Relaxed structures: Fm-3m Au(100) on P6/mmm NbAu2(11-20)

8 cells of Au(100) on 3 of NbAu2(11-20), with [010] along [1-100]; the film is strained by −0.3% and −2.1% in the plane and +1.8% along its normal. The learned potential PET-MAD placed the film on the substrate, for up to three pairs of terminations. DFT then relaxed up to 6 Å on each side of the interface, with the rest of the substrate held and the rest of the film rigid, and the same atoms of each slab alone.

The interface (Au78Nb15), relaxed in r2SCAN+rVV10:
93
Lattice="0 8.0547 0 -8.2005 0 0 0 0 35.84" pbc="T T F"
Au -6.829 2.588 6.747
Au -4.096 2.588 6.747
Au -1.362 2.588 6.747
Au -6.835 5.468 6.75
Au -4.101 5.468 6.75
Au -1.368 5.468 6.75
Nb -8.199 0.003 7.08
Nb -5.465 0.003 7.08
Nb -2.732 0.003 7.08
Nb -5.47 4.029 9.112
Nb -2.737 4.029 9.112
Nb -0.003 4.029 9.112
Au -6.834 1.359 9.219
Au -4.1 1.359 9.219
Au -1.367 1.359 9.219
Au -6.836 6.697 9.221
Au -4.102 6.697 9.221
Au -1.369 6.697 9.221
Nb -5.467 0 11.519
Nb -2.733 0 11.519
Nb 0 0 11.519
Au -6.834 2.685 11.519
Au -4.1 2.685 11.519
Au -1.367 2.685 11.519
Au -6.834 5.37 11.519
Au -4.1 5.37 11.519
Au -1.367 5.37 11.519
Au -6.834 1.329 13.825
Au -4.101 1.329 13.825
Au -1.367 1.35 13.8
Au -1.367 6.732 13.792
Nb -8.18 4.005 13.852
Nb -5.468 4.039 13.873
Nb -2.755 4.004 13.852
Au -6.831 6.687 13.858
Au -4.104 6.687 13.859
Au -1.367 5.302 16.028
Nb -5.468 0.085 16.119
Nb -2.659 8.04 16.105
Nb -0.075 8.041 16.106
Au -1.368 2.599 16.165
Au -6.843 2.653 16.168
Au -4.093 2.652 16.169
Au -6.843 5.434 16.253
Au -4.091 5.434 16.254
Au -5.469 1.832 18.448
Au -8.111 3.801 18.405
Au -2.825 3.801 18.405
Au -1.368 6.425 18.42
Au -6.91 7.333 18.416
Au -4.027 7.334 18.416
Au -1.368 1.161 18.468
Au -5.468 4.78 18.637
Au -7.49 1.418 20.391
Au -3.447 1.418 20.389
Au -7.554 5.478 20.589
Au -3.384 5.478 20.589
Au -1.368 3.345 20.746
Au -5.468 7.492 20.817
Au -1.369 7.592 20.85
Au -5.469 3.346 20.891
Au -1.368 5.462 22.748
Au -5.468 1.417 22.837
Au -1.368 1.448 22.83
Au -7.546 3.439 22.782
Au -3.391 3.439 22.782
Au -5.468 5.447 22.797
Au -7.512 7.472 22.784
Au -3.425 7.472 22.784
Au -7.519 1.425 24.881
Au -3.419 1.425 24.881
Au -5.469 3.438 24.881
Au -1.369 3.438 24.881
Au -7.519 5.452 24.881
Au -3.419 5.452 24.881
Au -5.469 7.466 24.881
Au -1.369 7.466 24.881
Au -5.476 1.419 26.989
Au -1.376 1.419 26.989
Au -7.526 3.432 26.989
Au -3.426 3.432 26.989
Au -5.476 5.446 26.989
Au -1.376 5.446 26.989
Au -7.526 7.46 26.989
Au -3.426 7.46 26.989
Au -7.525 1.419 29.077
Au -3.425 1.419 29.077
Au -5.475 3.432 29.077
Au -1.375 3.432 29.077
Au -7.525 5.446 29.077
Au -3.425 5.446 29.077
Au -5.475 7.46 29.077
Au -1.375 7.46 29.077

The strained slab of Fm-3m Au(100) alone (Au48), relaxed in r2SCAN+rVV10:
48
Lattice="0 8.0547 0 -8.2005 0 0 0 0 24" pbc="T T F"
Au -5.471 1.452 6.757
Au -1.371 1.452 6.757
Au -7.521 3.466 6.757
Au -3.421 3.466 6.757
Au -5.471 5.479 6.757
Au -1.371 5.479 6.757
Au -7.521 7.493 6.757
Au -3.421 7.493 6.757
Au -7.523 1.452 8.844
Au -3.422 1.452 8.844
Au -5.473 3.466 8.844
Au -1.372 3.466 8.844
Au -7.523 5.479 8.844
Au -3.422 5.479 8.844
Au -5.473 7.493 8.844
Au -1.372 7.493 8.844
Au -5.472 1.452 10.951
Au -1.372 1.452 10.951
Au -7.522 3.466 10.951
Au -3.422 3.466 10.951
Au -5.472 5.48 10.951
Au -1.372 5.48 10.951
Au -7.522 7.493 10.951
Au -3.422 7.493 10.951
Au -7.519 1.455 13.048
Au -3.419 1.455 13.048
Au -5.469 3.468 13.048
Au -1.369 3.468 13.048
Au -7.519 5.482 13.048
Au -3.419 5.482 13.048
Au -5.469 7.495 13.048
Au -1.369 7.495 13.048
Au -5.476 1.449 15.156
Au -1.376 1.449 15.156
Au -7.526 3.462 15.156
Au -3.426 3.462 15.156
Au -5.476 5.476 15.156
Au -1.376 5.476 15.156
Au -7.526 7.49 15.156
Au -3.426 7.49 15.156
Au -7.525 1.449 17.243
Au -3.425 1.449 17.243
Au -5.475 3.462 17.243
Au -1.375 3.462 17.243
Au -7.525 5.476 17.243
Au -3.425 5.476 17.243
Au -5.475 7.49 17.243
Au -1.375 7.49 17.243
